Relaxed point defects in Cs2MoO4 (Pnma)

Each is one defect in a periodic cell, named by the atoms that it adds and removes. Nearby atoms may have rearranged, and its site needn't be the most stable one. Unless it was free, the lattice is the bulk crystal's, which may come from another functional.

One O vacancy (Cs24Mo12O47), relaxed in r2SCAN:
83
Lattice="-8.5444 6.5376 0 -17.0888 13.0751 -11.6315 -17.0888 -6.5376 0" pbc="T T T"
O -32.413 11.39 -10.872
O -23.861 18.038 -10.879
Cs -32.766 8.174 -10.799
O -23.846 11.451 -10.846
O -29.733 8.166 -10.676
Mo -27.967 8.172 -10.699
Mo -27.96 14.725 -10.679
O -21.186 14.686 -10.702
Mo -19.422 14.725 -10.679
O -29.724 14.775 -10.667
Cs -32.705 14.725 -10.622
Cs -24.158 14.718 -10.626
O -27.348 6.728 -9.881
O -35.948 9.647 -9.851
O -27.361 9.628 -9.895
O -18.774 9.621 -9.858
O -27.391 13.257 -9.869
O -18.804 13.285 -9.856
Cs -29.824 4.954 -9.162
Cs -29.824 11.409 -9.17
Cs -21.244 11.445 -9.213
Cs -25.504 4.904 -8.166
Cs -25.54 11.442 -8.187
Cs -16.954 11.462 -8.164
O -23.078 6.765 -7.545
O -14.55 9.587 -7.549
O -23.07 9.665 -7.517
O -23.08 13.226 -7.525
O -31.41 6.655 -7.123
O -31.395 9.708 -7.119
Mo -32.263 8.186 -6.864
Cs -28.448 8.184 -6.798
O -25.45 8.215 -6.754
Cs -19.886 8.169 -6.774
Cs -11.32 8.18 -6.764
O -16.908 8.129 -6.722
Mo -15.143 8.14 -6.716
Mo -23.686 8.21 -6.72
O -28.068 4.868 -6.551
O -25.457 1.659 -6.549
O -19.554 4.953 -6.544
O -19.552 11.459 -6.546
O -23.105 8.196 -5.041
O -14.537 8.152 -5.046
Mo -27.545 4.931 -4.858
Mo -18.998 4.908 -4.861
Mo -10.438 4.889 -4.866
Cs -31.33 4.796 -4.771
O -8.676 4.825 -4.819
O -17.234 4.874 -4.804
Cs -14.243 4.901 -4.798
O -25.785 5.011 -4.766
Cs -22.796 5.026 -4.765
O -19.692 -0.161 -4.1
O -11.095 3.448 -4.075
O -19.647 3.454 -4.082
O -28.127 3.474 -4.032
O -11.012 6.349 -4.039
O -19.596 6.356 -4.035
Cs -17.165 1.644 -3.413
Cs -25.692 1.651 -3.42
Cs -17.146 8.18 -3.399
Cs -21.381 1.645 -2.363
Cs -12.87 1.661 -2.354
Cs -12.852 8.15 -2.363
O -23.81 -0.2 -1.784
O -23.807 3.486 -1.781
O -15.315 -0.152 -1.677
O -6.748 3.438 -1.689
O -15.335 3.461 -1.698
O -15.327 6.362 -1.702
Mo -23.233 -1.631 -0.907
O -21.469 -1.642 -0.891
Cs -18.498 -1.632 -0.939
Mo -14.698 -1.618 -0.9
O -12.935 -1.589 -0.885
Cs -9.96 -1.611 -0.941
Mo -14.717 4.911 -0.891
O -12.951 4.906 -0.928
Cs -9.967 4.912 -0.941
O -18.788 -4.876 -0.709
O -18.838 1.629 -0.744
O -10.27 1.643 -0.718
